Relaxed structures from a DFT study of Si on N's site at the I2 stacking fault on (0001) in InN (P63mc)

They can include metastable forms and reference structures, such as a clean host or a free molecule. Learned potentials proposed many of the starting structures, and made any amorphous part.

A guest at one site (In96N95Si, charge -1), relaxed in r2SCAN:
192
Lattice="10.6427 -6.1446 0 0 12.2892 0 -1.7738 -1.0241 22.9259" pbc="T T T"
N 5.329 -3.072 2.137
N 8.865 -3.064 2.13
N 0 0.003 2.145
N 3.553 0.002 2.141
N 7.103 0.001 2.138
N 1.776 3.079 2.141
N 5.33 3.08 2.126
N 8.864 3.073 2.137
N 7.091 6.144 2.137
N 0.002 6.155 2.137
N 3.55 6.154 2.138
N 1.776 9.213 2.13
In 8.861 -5.111 2.819
In 3.55 -2.055 2.82
In 7.096 -2.044 2.843
In 1.777 1.028 2.832
In 5.333 1.034 2.819
In 8.871 1.028 2.843
In -0.007 4.106 2.82
In 3.56 4.105 2.82
In 7.097 4.1 2.843
In 1.776 7.171 2.843
In 5.323 7.172 2.843
In 0.002 10.233 2.819
N 8.85 -5.104 4.975
N 3.549 -2.068 4.975
N 7.094 -2.043 5.005
N 1.776 1.028 5.002
N 5.344 1.041 4.975
N 8.871 1.028 5.004
N -0.019 4.112 4.975
N 3.571 4.111 4.975
N 7.1 4.102 5.005
N 1.776 7.169 5.005
N 5.324 7.173 5.004
N 0.003 10.22 4.975
In -0.03 -0.015 5.631
In 3.582 -0.015 5.633
In 1.776 3.113 5.633
In 5.323 -3.07 5.707
In 8.87 -3.068 5.706
In 7.098 0.006 5.707
In 5.325 3.077 5.707
In 8.872 3.075 5.707
In 0.001 6.148 5.707
In 3.551 6.148 5.707
In 7.097 6.15 5.707
In 1.776 9.219 5.705
N -0.056 -0.032 7.772
N 3.607 -0.032 7.773
N 1.775 3.141 7.773
N 5.322 -3.072 7.867
N 8.871 -3.071 7.871
N 7.097 0.003 7.867
N 5.322 3.073 7.872
N 8.87 3.072 7.867
N 0 6.146 7.867
N 3.55 6.147 7.867
N 7.096 6.147 7.867
N 1.775 9.219 7.87
In 1.775 1.026 8.301
In 8.877 -5.12 8.58
In 3.546 -2.04 8.58
In 7.093 -2.045 8.571
In 5.316 1.024 8.581
In 8.87 1.026 8.566
In 0.006 4.092 8.581
In 3.545 4.093 8.582
In 7.099 4.1 8.571
In 1.775 7.167 8.571
In 5.323 7.17 8.566
In 0.004 10.249 8.58
N 7.064 -2.032 10.743
Si 1.776 1.024 10.746
N 8.87 1.021 10.731
N 7.127 4.113 10.744
N 1.774 7.13 10.743
N 5.321 7.168 10.731
N 8.755 -5.11 10.751
N 3.592 -2.153 10.751
N 5.437 1.035 10.752
N -0.067 4.184 10.752
N 3.617 4.188 10.752
N -0.046 10.133 10.751
In 5.288 -1.007 11.448
In 1.774 5.079 11.448
In 8.903 5.137 11.447
In 7.029 -4.063 11.459
In 1.771 -1.272 11.543
In 8.806 -0.988 11.459
In 7.163 2.081 11.459
In -0.214 2.167 11.545
In 3.762 2.17 11.544
In 5.386 5.159 11.46
In -0.002 8.115 11.459
In 3.549 8.117 11.459
N 7.07 -4.082 13.64
N 5.309 -1.022 13.629
N 8.84 -1.017 13.64
N 7.119 2.062 13.64
N 1.773 5.102 13.629
N 5.35 5.128 13.641
N 8.88 5.123 13.629
N 0.003 8.157 13.64
N 3.543 8.158 13.64
N 1.773 -1.106 13.732
N -0.067 2.081 13.733
N 3.614 2.082 13.733
In 5.293 -3.07 14.33
In 0.012 0.002 14.32
In 3.534 0.003 14.318
In 7.074 0.015 14.329
In 1.773 3.052 14.318
In 8.896 3.076 14.331
In -0.008 6.112 14.33
In 3.554 6.112 14.33
In 7.116 6.16 14.331
In 8.812 -3.045 14.387
In 5.378 3.1 14.387
In 1.773 9.147 14.386
N 5.311 -3.075 16.503
N 8.847 -3.065 16.547
N 0 -0.004 16.5
N 3.545 -0.004 16.499
N 7.087 0.003 16.502
N 1.772 3.066 16.499
N 5.341 3.08 16.547
N 8.878 3.071 16.503
N -0.004 6.131 16.503
N 3.549 6.131 16.502
N 7.101 6.148 16.503
N 1.772 9.189 16.546
In 7.079 -4.099 17.205
In 1.773 -1.032 17.176
In 5.314 -1.024 17.186
In 8.859 -1.017 17.203
In -0.005 2.046 17.176
In 3.55 2.046 17.175
In 7.11 2.045 17.203
In 1.773 5.109 17.187
In 5.329 5.129 17.203
In 8.874 5.12 17.19
In -0.007 8.175 17.204
In 3.552 8.175 17.203
N 3.547 2.046 19.35
N 7.09 -4.099 19.37
N 1.773 -1.027 19.351
N 5.321 -1.025 19.355
N 8.866 -1.022 19.367
N -0.002 2.046 19.351
N 7.101 2.045 19.367
N 1.774 5.118 19.356
N 5.323 5.124 19.367
N 8.868 5.119 19.359
N -0.004 8.187 19.37
N 3.549 8.187 19.367
In 5.318 -3.071 20.049
In 8.87 -3.074 20.041
In 0.002 0 20.04
In 3.545 -0.001 20.038
In 1.773 3.068 20.038
In 5.321 3.07 20.035
In 0.001 6.139 20.049
In 1.774 9.216 20.041
In 7.091 -0.002 20.051
In 8.87 3.073 20.054
In 3.545 6.14 20.051
In 7.098 6.142 20.054
N 5.32 -3.069 22.211
N 8.871 -3.07 22.209
N 0.001 0.002 22.209
N 3.549 0 22.207
N 7.094 0.001 22.214
N 1.774 3.074 22.207
N 5.323 3.074 22.202
N 8.869 3.074 22.219
N 0.001 6.143 22.211
N 3.548 6.144 22.214
N 7.096 6.145 22.219
N 1.776 9.218 22.209
In 3.55 -4.097 22.901
In 7.094 -4.092 22.895
In -1.771 -1.021 22.906
In 1.775 -1.023 22.9
In 5.322 -1.023 22.903
In 8.869 -1.021 22.901
In 7.092 2.049 22.901
In 0.001 2.05 22.9
In 3.551 2.051 22.891
In 1.774 5.122 22.903
In 5.32 5.118 22.901
In 0.003 8.191 22.895

A guest at one site (In96N95Si, charge -1), relaxed in r2SCAN:
192
Lattice="10.6427 -6.1446 0 0 12.2892 0 -1.7738 -1.0241 22.9259" pbc="T T T"
N 3.551 0.001 2.146
N 7.098 0.001 2.146
N 1.776 3.076 2.146
N 5.324 3.075 2.14
N 8.868 3.075 2.139
N 3.549 6.147 2.146
N 7.096 6.144 2.139
N 5.323 -3.07 2.152
N 8.871 -3.071 2.15
N -0.001 0 2.159
N 0.002 6.146 2.152
N 1.775 9.219 2.15
In 8.864 -5.118 2.838
In 3.549 -2.048 2.839
In 7.097 -2.048 2.838
In 1.776 1.026 2.833
In 5.325 1.027 2.833
In 8.872 1.029 2.834
In 0 4.099 2.839
In 3.551 4.099 2.834
In 7.099 4.099 2.835
In 1.774 7.172 2.838
In 5.326 7.17 2.834
In -0.001 10.237 2.838
N 8.859 -5.116 4.999
N 3.548 -2.054 5.001
N 7.098 -2.055 4.999
N 1.77 1.023 4.998
N 5.327 1.024 4.998
N 8.878 1.029 4.996
N -0.005 4.101 5.001
N 3.549 4.103 4.998
N 7.102 4.101 4.997
N 1.768 7.176 4.999
N 5.329 7.175 4.996
N -0.002 10.232 4.999
In 5.324 -3.07 5.706
In 8.871 -3.073 5.707
In -0.013 -0.007 5.674
In 3.549 -0.004 5.681
In 7.11 -0.006 5.676
In 1.77 3.077 5.681
In 5.328 3.077 5.682
In 8.868 3.071 5.707
In 0.003 6.147 5.706
In 7.093 6.145 5.707
In 3.549 6.162 5.676
In 1.773 9.22 5.707
N -0.033 -0.019 7.826
N 3.548 -0.004 7.84
N 7.128 -0.019 7.828
N 1.77 3.075 7.84
N 5.325 3.075 7.84
N 3.547 6.183 7.828
N 5.323 -3.064 7.869
N 8.875 -3.078 7.87
N 8.862 3.067 7.87
N 0.008 6.143 7.869
N 7.086 6.142 7.87
N 1.771 9.226 7.87
In 1.742 1.006 8.488
In 5.352 1.007 8.49
In 3.547 4.132 8.49
In 8.864 -5.127 8.572
In 3.547 -2.041 8.577
In 7.102 -2.048 8.572
In 8.873 1.018 8.573
In 0.006 4.093 8.577
In 7.088 4.093 8.578
In 1.777 7.176 8.572
In 5.317 7.176 8.573
In -0.008 10.241 8.572
N 1.715 0.99 10.633
N 5.377 0.99 10.635
N 3.547 4.16 10.635
N 8.865 -5.126 10.738
N 3.546 -2.045 10.748
N 7.098 -2.049 10.738
N 8.87 1.018 10.739
N 0.002 4.093 10.747
N 7.09 4.093 10.749
N 1.775 7.171 10.738
N 5.317 7.171 10.739
N -0.006 10.24 10.738
In 3.545 2.046 11.17
In 7.094 -4.098 11.44
In -0.001 8.192 11.44
In 1.771 -1.017 11.454
In 5.321 -1.017 11.454
In 8.868 -1.026 11.457
In 0.005 2.042 11.454
In 7.087 2.042 11.455
In 1.78 5.115 11.454
In 5.312 5.116 11.455
In 8.867 5.119 11.457
In 3.546 8.193 11.457
N 7.094 -4.097 13.604
N 1.721 -1.129 13.625
N 5.37 -1.126 13.626
N 8.84 -1.01 13.632
Si 3.548 2.048 13.606
N -0.116 2.054 13.625
N 7.21 2.054 13.626
N 8.896 5.135 13.632
N 1.71 5.212 13.626
N 5.384 5.216 13.626
N 0 8.19 13.604
N 3.547 8.159 13.632
In 5.328 -3.143 14.335
In 8.803 -3.046 14.335
In 0.031 0.017 14.332
In 7.062 0.017 14.332
In 8.934 3.099 14.335
In 3.547 6.106 14.332
In -0.057 6.184 14.334
In 7.151 6.186 14.335
In 1.765 9.145 14.335
In 3.544 -0.247 14.403
In 1.559 3.191 14.403
In 5.535 3.194 14.402
N 5.324 -3.089 16.509
N 8.854 -3.068 16.51
N 0.002 0 16.509
N 7.092 0 16.509
N 8.884 3.077 16.51
N 3.547 6.141 16.509
N -0.012 6.153 16.509
N 7.107 6.154 16.51
N 1.771 9.2 16.51
N 3.547 -0.071 16.584
N 1.713 3.105 16.583
N 5.382 3.106 16.584
In 3.548 2.047 17.09
In 7.095 -4.097 17.212
In 1.753 -1.046 17.224
In 5.342 -1.046 17.223
In 8.866 -1.024 17.197
In -0.028 2.039 17.224
In 7.124 2.04 17.223
In 1.766 5.147 17.223
In 5.329 5.148 17.223
In 8.872 5.121 17.197
In 0 8.191 17.212
In 3.547 8.189 17.197
N 3.548 2.048 19.303
N 7.096 -4.096 19.379
N 1.762 -1.031 19.39
N 5.334 -1.032 19.389
N 8.871 -1.025 19.369
N -0.012 2.041 19.39
N 7.109 2.042 19.389
N 1.774 5.134 19.389
N 5.323 5.135 19.389
N 8.869 5.12 19.369
N 0.001 8.193 19.379
N 3.548 8.195 19.369
In 3.548 0.011 20.022
In 1.784 3.067 20.022
In 5.312 3.067 20.019
In 5.32 -3.077 20.065
In 8.867 -3.069 20.065
In -0.005 -0.004 20.07
In 7.101 -0.004 20.067
In 8.873 3.077 20.065
In -0.004 6.145 20.065
In 7.101 6.145 20.065
In 3.548 6.151 20.067
In 1.776 9.212 20.065
N 5.322 -3.074 22.23
N 8.869 -3.069 22.23
N -0.001 0 22.236
N 3.549 0.004 22.201
N 7.098 0 22.232
N 1.778 3.072 22.201
N 5.32 3.071 22.197
N 8.872 3.076 22.23
N -0.001 6.146 22.23
N 3.548 6.147 22.232
N 7.1 6.146 22.23
N 1.776 9.216 22.23
In 3.549 -4.096 22.917
In 7.097 -4.095 22.914
In -1.772 -1.023 22.921
In 1.781 -1.021 22.903
In 5.318 -1.021 22.903
In 3.55 2.05 22.896
In 0.006 2.053 22.903
In 7.091 2.053 22.899
In -1.773 5.122 22.917
In 1.775 5.116 22.904
In 5.323 5.115 22.899
In 0.002 8.194 22.914

A guest at one site (In96N95Si, charge -1), relaxed in r2SCAN:
192
Lattice="10.6427 -6.1446 0 0 12.2892 0 -1.7738 -1.0241 22.9259" pbc="T T T"
N 5.32 -3.07 2.146
N 8.868 -3.046 2.111
N 0.001 0 2.125
N 3.572 -0.012 2.11
N 7.096 0 2.143
N 1.776 3.099 2.11
N 5.324 3.074 2.145
N 8.847 3.059 2.111
N 0.001 6.142 2.146
N 3.548 6.145 2.143
N 7.073 6.133 2.111
N 1.797 9.203 2.111
In 8.84 -5.103 2.758
In 3.543 -2.045 2.848
In 7.094 -2.047 2.845
In 1.804 1.042 2.757
In 5.324 1.025 2.844
In 8.869 1.022 2.844
In 0.001 4.091 2.848
In 3.55 4.098 2.844
In 7.1 4.099 2.848
In 1.774 7.167 2.845
In 5.32 7.17 2.844
In 0.001 10.207 2.758
N 8.818 -5.091 4.893
N 1.827 1.054 4.892
N 0 10.181 4.893
N 3.528 -2.036 5.017
N 7.087 -2.048 5.005
N 5.327 1.032 5.005
N 8.873 1.016 5.005
N 0.001 4.073 5.017
N 3.557 4.097 5.005
N 7.116 4.108 5.017
N 1.77 7.161 5.005
N 5.317 7.176 5.005
In 0.001 0 5.441
In 5.307 -3.063 5.705
In 8.857 -3.093 5.713
In 3.537 0.022 5.713
In 7.096 0 5.701
In 1.788 3.053 5.713
In 5.337 3.081 5.705
In 8.893 3.071 5.713
In 0 6.127 5.705
In 3.548 6.145 5.701
In 7.106 6.166 5.713
In 1.75 9.216 5.713
N 5.281 -3.049 7.872
N 8.794 -2.99 7.879
Si 0.002 0.001 7.888
N 3.661 0.025 7.879
N 7.097 -0.001 7.861
N 8.834 2.963 7.879
N 5.362 3.096 7.872
N 1.852 3.158 7.879
N 0 6.098 7.872
N 3.547 6.147 7.861
N 6.983 6.169 7.879
N 1.807 9.111 7.879
In 3.503 -2.021 8.559
In 7.028 -2.011 8.581
In 8.87 0.945 8.582
In 5.39 1.064 8.582
In 0.001 4.044 8.559
In 3.617 4.136 8.582
In 7.141 4.123 8.559
In 1.772 7.092 8.581
In 5.254 7.209 8.582
In 8.656 -5.001 8.687
In 1.988 1.147 8.686
In -0.003 9.997 8.687
N 3.53 -2.038 10.743
N 0 4.076 10.743
N 7.113 4.107 10.743
N 7.066 -2.037 10.762
N 5.348 1.045 10.762
N 8.875 0.992 10.763
N 3.579 4.108 10.762
N 1.768 7.137 10.762
N 5.297 7.19 10.763
N 8.802 -5.082 10.868
N 1.843 1.064 10.869
N 0 10.163 10.868
In 5.297 -1.004 11.449
In 1.779 5.089 11.449
In 7.036 -4.062 11.519
In 8.865 -1.056 11.451
In 1.762 -1.017 11.456
In 0.001 2.034 11.456
In 3.608 2.083 11.519
In 7.125 2.06 11.451
In 5.347 5.14 11.451
In 8.881 5.127 11.458
In 0 8.124 11.519
In 3.518 8.205 11.451
N 1.774 -1.025 13.643
N 5.313 -1.016 13.628
N 8.867 -1.036 13.629
N 0 2.048 13.643
N 7.107 2.052 13.63
N 1.777 5.109 13.628
N 5.331 5.128 13.63
N 8.868 5.12 13.645
N 3.536 8.196 13.629
N 7.07 -4.082 13.684
N 3.574 2.063 13.684
N 0 8.163 13.684
In 5.296 -3.058 14.342
In 8.868 -3.08 14.334
In 0 0 14.331
In 3.543 0.004 14.332
In 7.095 0 14.315
In 1.775 3.065 14.332
In 5.348 3.087 14.344
In 8.876 3.074 14.335
In 0.001 6.115 14.342
In 3.548 6.144 14.315
In 7.1 6.149 14.335
In 1.767 9.219 14.334
N 5.313 -3.067 16.506
N 8.869 -3.074 16.502
N 0 0 16.501
N 3.547 0 16.499
N 7.095 0 16.485
N 1.774 3.071 16.499
N 5.331 3.078 16.509
N 8.87 3.073 16.503
N 0.001 6.134 16.506
N 3.548 6.144 16.485
N 7.096 6.145 16.503
N 1.772 9.217 16.502
In 7.091 -4.094 17.181
In 1.774 -1.023 17.186
In 5.321 -1.019 17.185
In 8.864 -1.026 17.183
In 0.001 2.048 17.186
In 3.551 2.05 17.175
In 7.1 2.044 17.188
In 1.779 5.117 17.185
In 5.321 5.127 17.188
In 8.87 5.121 17.189
In 0 8.187 17.181
In 3.544 8.189 17.183
N 7.092 -4.095 19.348
N 5.322 -1.022 19.348
N 8.867 -1.023 19.345
N 3.548 2.048 19.34
N 1.776 5.12 19.348
N 0 8.189 19.348
N 3.548 8.19 19.345
N 1.776 -1.023 19.352
N 0.002 2.049 19.352
N 7.097 2.044 19.353
N 5.319 5.124 19.353
N 8.869 5.12 19.355
In 5.317 -3.07 20.037
In 8.868 -3.07 20.031
In 0.002 0.001 20.04
In 3.551 0.004 20.038
In 7.096 -0.004 20.044
In 1.779 3.073 20.038
In 5.319 3.071 20.03
In 8.871 3.07 20.04
In 0 6.139 20.037
In 3.544 6.147 20.044
In 7.094 6.147 20.04
In 1.776 9.215 20.031
N 5.313 -3.068 22.2
N 8.869 -3.065 22.191
N 0.005 0.003 22.205
N 3.555 0.006 22.2
N 7.096 -0.009 22.204
N 1.783 3.076 22.2
N 5.316 3.069 22.19
N 8.87 3.067 22.205
N 0 6.135 22.2
N 3.54 6.15 22.204
N 7.091 6.148 22.205
N 1.78 9.213 22.191
In 3.547 -4.095 22.909
In 7.094 -4.083 22.881
In 1.786 -1.03 22.881
In 5.321 -1.024 22.908
In 3.549 2.049 22.908
In 7.085 2.042 22.882
In 0.001 2.062 22.881
In -1.773 5.119 22.909
In 1.774 5.12 22.908
In 5.311 5.115 22.882
In 8.869 5.121 22.885
In 0.012 8.185 22.881

A guest at one site (In96N95Si, charge -1), relaxed in r2SCAN:
192
Lattice="10.6427 -6.1446 0 0 12.2892 0 -1.7738 -1.0241 22.9259" pbc="T T T"
In 5.329 -3.073 0.002
In 8.863 -3.068 0.008
In 7.101 -0.005 0
In 5.328 3.076 0.008
In 8.863 3.071 0.003
In 7.091 6.14 0.003
In 0.003 6.152 0.002
In 3.546 6.152 0
In 1.775 9.21 0.008
N 0.003 0.001 2.138
N 3.547 0 2.137
N 1.775 3.071 2.137
N 5.327 -3.074 2.167
N 8.868 -3.07 2.172
N 7.098 -0.003 2.164
N 5.323 3.073 2.171
N 8.865 3.071 2.168
N 0.002 6.149 2.167
N 3.547 6.148 2.164
N 7.093 6.141 2.168
N 1.776 9.214 2.172
In 8.874 -5.124 2.838
In 3.551 -2.043 2.84
In 1.776 1.024 2.83
In 5.319 1.019 2.838
In 0.007 4.096 2.84
In 3.543 4.096 2.839
In 0 10.246 2.838
In 7.097 -2.047 2.857
In 8.868 1.023 2.853
In 7.094 4.095 2.858
In 1.776 7.168 2.857
In 5.32 7.168 2.853
N 8.869 -5.121 5.004
N 3.553 -2.05 5.007
N 7.096 -2.045 5.017
N 1.777 1.024 4.998
N 5.324 1.019 5.004
N 8.866 1.021 5.015
N 0.003 4.1 5.007
N 3.546 4.099 5.004
N 7.091 4.093 5.02
N 1.778 7.166 5.017
N 5.318 7.165 5.015
N 0 10.239 5.004
In 5.327 -3.076 5.701
In 8.871 -3.071 5.693
In 0.003 0 5.688
In 3.55 -0.001 5.693
In 7.094 0.001 5.714
In 1.776 3.073 5.693
In 5.312 3.066 5.697
In 8.87 3.07 5.698
In 0.001 6.149 5.701
In 3.549 6.141 5.714
In 7.094 6.144 5.698
In 1.777 9.216 5.693
N 0.001 -0.001 7.849
N 5.339 -3.084 7.861
N 8.872 -3.067 7.854
N 3.553 -0.006 7.854
N 7.095 -0.001 7.879
N 1.773 3.077 7.854
N 5.303 3.06 7.857
N 8.864 3.069 7.858
N 3.548 6.142 7.879
N 7.091 6.139 7.858
N 0 6.163 7.861
N 1.781 9.215 7.854
In 8.866 -5.119 8.537
In 3.565 -2.058 8.539
In 1.779 1.025 8.537
In 0.001 4.114 8.539
In 7.078 4.085 8.537
In 0.001 10.236 8.537
In 7.102 -2.052 8.575
In 5.316 1.019 8.576
In 8.868 1.029 8.577
In 3.542 4.092 8.576
In 1.776 7.174 8.575
In 5.327 7.163 8.577
N 8.866 -5.12 10.699
N 3.583 -2.069 10.695
N 7.107 -2.055 10.744
N 1.778 1.025 10.698
N 5.311 1.016 10.745
N 8.868 1.035 10.746
N 0.001 4.135 10.695
N 3.537 4.09 10.745
N 7.06 4.074 10.694
N 1.775 7.18 10.744
N 5.332 7.16 10.746
N 0.001 10.236 10.698
In 1.804 -1.042 11.354
In 5.328 -1.035 11.45
In 7.085 2.047 11.45
In 0.001 2.081 11.354
In 1.769 5.129 11.45
In 5.316 5.11 11.45
In 8.839 5.102 11.353
In 7.108 -4.105 11.457
In 8.875 -1.016 11.45
In 3.535 2.04 11.458
In 0 8.207 11.457
In 3.559 8.192 11.45
N 1.827 -1.055 13.493
N 0.001 2.108 13.493
N 8.816 5.089 13.492
N 7.116 -4.109 13.63
N 5.327 -1.037 13.616
N 8.878 -1.015 13.617
N 3.527 2.036 13.63
N 7.082 2.049 13.617
N 1.766 5.13 13.617
N 5.317 5.108 13.617
N 0 8.216 13.63
N 3.561 8.194 13.617
In 0 -0.001 14.045
In 5.34 -3.083 14.331
In 8.893 -3.073 14.327
In 3.537 -0.022 14.326
In 7.096 -0.001 14.314
In 1.75 3.073 14.327
In 5.304 3.062 14.331
In 8.856 3.092 14.326
In 3.548 6.144 14.314
In 7.107 6.123 14.326
In 0 6.165 14.33
In 1.787 9.237 14.326
N 5.359 -3.093 16.5
N 8.831 -2.967 16.493
Si -0.001 0 16.483
N 3.661 -0.019 16.493
N 7.096 -0.001 16.473
N 8.796 2.985 16.493
N 5.285 3.052 16.5
N 1.814 3.181 16.493
N 3.547 6.146 16.473
N 6.982 6.126 16.493
N 0.001 6.188 16.499
N 1.846 9.132 16.493
In 7.14 -4.122 17.184
In 5.389 -1.057 17.197
In 8.865 -0.95 17.196
In 3.505 2.024 17.183
In 7.034 2.007 17.197
In 5.255 5.088 17.197
In 1.779 5.196 17.197
In 0 8.244 17.183
In 3.609 8.153 17.196
In 1.985 -1.143 17.286
In 0.003 2.291 17.286
In 8.658 4.999 17.286
N 7.101 -4.099 19.365
N 5.337 -1.03 19.372
N 8.868 -1.007 19.372
N 3.543 2.046 19.364
N 7.083 2.039 19.372
N 1.777 5.138 19.372
N 5.307 5.115 19.372
N 0.001 8.2 19.364
N 3.561 8.184 19.372
N 1.835 -1.058 19.462
N 0.001 2.118 19.462
N 8.809 5.086 19.463
In 0 0.001 19.967
In 5.327 -3.075 20.057
In 8.846 -3.049 20.089
In 3.58 0.01 20.089
In 7.096 0.001 20.073
In 8.861 3.041 20.09
In 1.798 3.096 20.089
In 5.317 3.07 20.057
In 3.549 6.146 20.073
In 0 6.152 20.057
In 7.064 6.154 20.09
In 1.782 9.186 20.089
N 5.322 -3.072 22.229
N 0.001 0.001 22.175
N 7.096 0.001 22.24
N 5.323 3.073 22.23
N 0.001 6.145 22.229
N 3.549 6.145 22.24
N 8.857 -3.063 22.254
N 3.562 0.008 22.254
N 1.788 3.081 22.254
N 8.869 3.057 22.256
N 7.082 6.152 22.256
N 1.776 9.201 22.254
In -1.765 -1.019 22.885
In 1.767 -1.019 22.885
In 0.001 2.04 22.885

A guest at one site (In96N95Si, charge -1), relaxed in r2SCAN:
192
Lattice="10.6427 -6.1446 0 0 12.2892 0 -1.7738 -1.0241 22.9259" pbc="T T T"
Si 0.001 0.002 2.137
N 7.096 0 2.136
N 3.546 6.147 2.136
N 5.285 -3.051 2.158
N 8.797 -2.985 2.155
N 3.66 0.02 2.156
N 8.828 2.966 2.154
N 5.357 3.094 2.158
N 1.846 3.162 2.155
N -0.001 6.105 2.158
N 6.982 6.164 2.155
N 1.812 9.114 2.155
In 3.505 -2.022 2.845
In 0 4.049 2.845
In 7.136 4.122 2.845
In 8.659 -5.001 2.945
In 7.033 -2.007 2.858
In 8.864 0.951 2.858
In 1.982 1.146 2.945
In 5.388 1.058 2.858
In 3.609 4.139 2.858
In 1.777 7.097 2.857
In 5.254 7.203 2.858
In -0.003 10.002 2.945
N 3.543 -2.045 5.025
N 7.082 -2.038 5.032
N 5.337 1.032 5.033
N 8.867 1.01 5.033
N 0 4.093 5.025
N 3.561 4.108 5.033
N 7.099 4.1 5.025
N 1.775 7.154 5.032
N 5.306 7.176 5.033
N 8.809 -5.086 5.12
N 1.833 1.06 5.122
N -0.001 10.174 5.121
In 0 0.002 5.627
In 5.316 -3.068 5.719
In 8.861 -3.04 5.748
In 3.579 -0.008 5.748
In 7.095 0.001 5.733
In 1.781 3.106 5.748
In 5.326 3.076 5.72
In 8.844 3.051 5.749
In 0 6.14 5.72
In 3.547 6.146 5.733
In 7.064 6.136 5.749
In 1.797 9.196 5.748
N -0.001 0.001 7.834
N 5.323 -3.072 7.891
N 8.869 -3.056 7.913
N 3.562 -0.006 7.913
N 7.096 0.001 7.899
N 1.774 3.09 7.912
N 5.32 3.073 7.892
N 8.855 3.067 7.914
N 0 6.148 7.891
N 3.547 6.147 7.899
N 7.082 6.138 7.914
N 1.787 9.211 7.913
In 8.877 -5.124 8.549
In 1.766 1.021 8.545
In 0 10.252 8.549
In 3.554 -2.05 8.597
In 7.09 -2.046 8.59
In 5.326 1.029 8.591
In 8.87 1.021 8.59
In 0 4.105 8.597
In 3.552 4.1 8.591
In 7.088 4.094 8.6
In 1.772 7.166 8.59
In 5.318 7.173 8.59
N 8.871 -5.121 10.734
N 1.771 1.023 10.729
N 0 10.245 10.734
N 3.55 -2.048 10.765
N 7.093 -2.047 10.761
N 5.324 1.027 10.761
N 8.869 1.024 10.761
N 0 4.1 10.765
N 3.55 4.099 10.761
N 7.093 4.096 10.77
N 1.773 7.168 10.761
N 5.32 7.171 10.76
In 7.101 -4.099 11.445
In 1.77 -1.02 11.439
In 0.001 2.045 11.439
In 3.54 2.045 11.44
In 8.873 5.124 11.443
In -0.001 8.201 11.445
In 5.321 -1.022 11.456
In 8.868 -1.023 11.454
In 7.096 2.048 11.459
In 1.775 5.121 11.456
In 5.321 5.124 11.459
In 3.547 8.193 11.454
N 7.095 -4.096 13.618
N 1.774 -1.021 13.613
N 5.322 -1.023 13.623
N 8.868 -1.021 13.62
N 0.002 2.049 13.613
N 3.543 2.047 13.61
N 7.095 2.046 13.628
N 1.774 5.122 13.623
N 5.318 5.123 13.628
N 8.87 5.122 13.618
N -0.001 8.195 13.618
N 3.549 8.193 13.62
In 5.32 -3.071 14.316
In 8.871 -3.07 14.307
In 0.002 0.002 14.314
In 3.549 0.003 14.315
In 7.095 -0.004 14.322
In 1.776 3.074 14.315
In 5.315 3.07 14.309
In 8.869 3.074 14.317
In -0.001 6.145 14.316
In 3.543 6.148 14.322
In 7.095 6.146 14.317
In 1.776 9.219 14.307
N 5.314 -3.067 16.477
N 8.869 -3.064 16.466
N 0.005 0.004 16.479
N 3.554 0.006 16.476
N 7.095 -0.008 16.481
N 1.781 3.077 16.476
N 5.313 3.069 16.467
N 8.869 3.068 16.481
N -0.001 6.138 16.477
N 7.09 6.149 16.481
N 3.539 6.151 16.481
N 1.78 9.215 16.466
In 7.095 -4.081 17.158
In 1.786 -1.029 17.157
In 5.32 -1.023 17.185
In 8.869 -1.024 17.185
In 3.547 2.049 17.185
In 7.083 2.043 17.157
In 0.001 2.063 17.157
In 1.773 5.121 17.185
In 5.309 5.115 17.157
In 8.869 5.122 17.162
In 0.012 8.187 17.158
In 3.547 8.195 17.185
N 7.094 -4.067 19.312
N 1.798 -1.036 19.312
N 5.32 -1.023 19.347
N 8.869 -1.025 19.347
N 3.548 2.05 19.347
N 7.071 2.035 19.312
N 0.001 2.077 19.311
N 1.773 5.121 19.347
N 5.296 5.109 19.312
N 8.869 5.122 19.328
N 0.024 8.179 19.312
N 3.546 8.195 19.347
In 5.319 -3.07 20.049
In 0.032 0.02 19.956
In 3.549 0.002 20.049
In 7.095 -0.001 20.047
In 8.868 3.037 19.956
In 1.775 3.074 20.049
In -0.001 6.144 20.049
In 3.545 6.147 20.047
In 7.063 6.164 19.956
In 8.869 -3.075 20.051
In 5.324 3.075 20.05
In 1.77 9.22 20.051
N 0.055 0.033 22.09
N 8.868 3.009 22.09
N 7.039 6.178 22.09
N 5.312 -3.072 22.21
N 8.869 -3.091 22.218
N 3.551 0.009 22.21
N 7.099 -0.007 22.209
N 1.782 3.073 22.21
N 5.338 3.083 22.218
N -0.005 6.138 22.21
N 3.543 6.154 22.209
N 1.756 9.228 22.218
In 8.869 5.122 22.622
In 3.533 -4.087 22.914
In 7.084 -4.115 22.915
In 1.762 -1.004 22.916
In 5.321 -1.023 22.902
In 8.868 -1.039 22.914
In 0.01 2.03 22.916
In 7.117 2.05 22.915
In 3.561 2.057 22.914
In 1.773 5.122 22.902
In 5.332 5.141 22.915
In -0.023 8.195 22.915
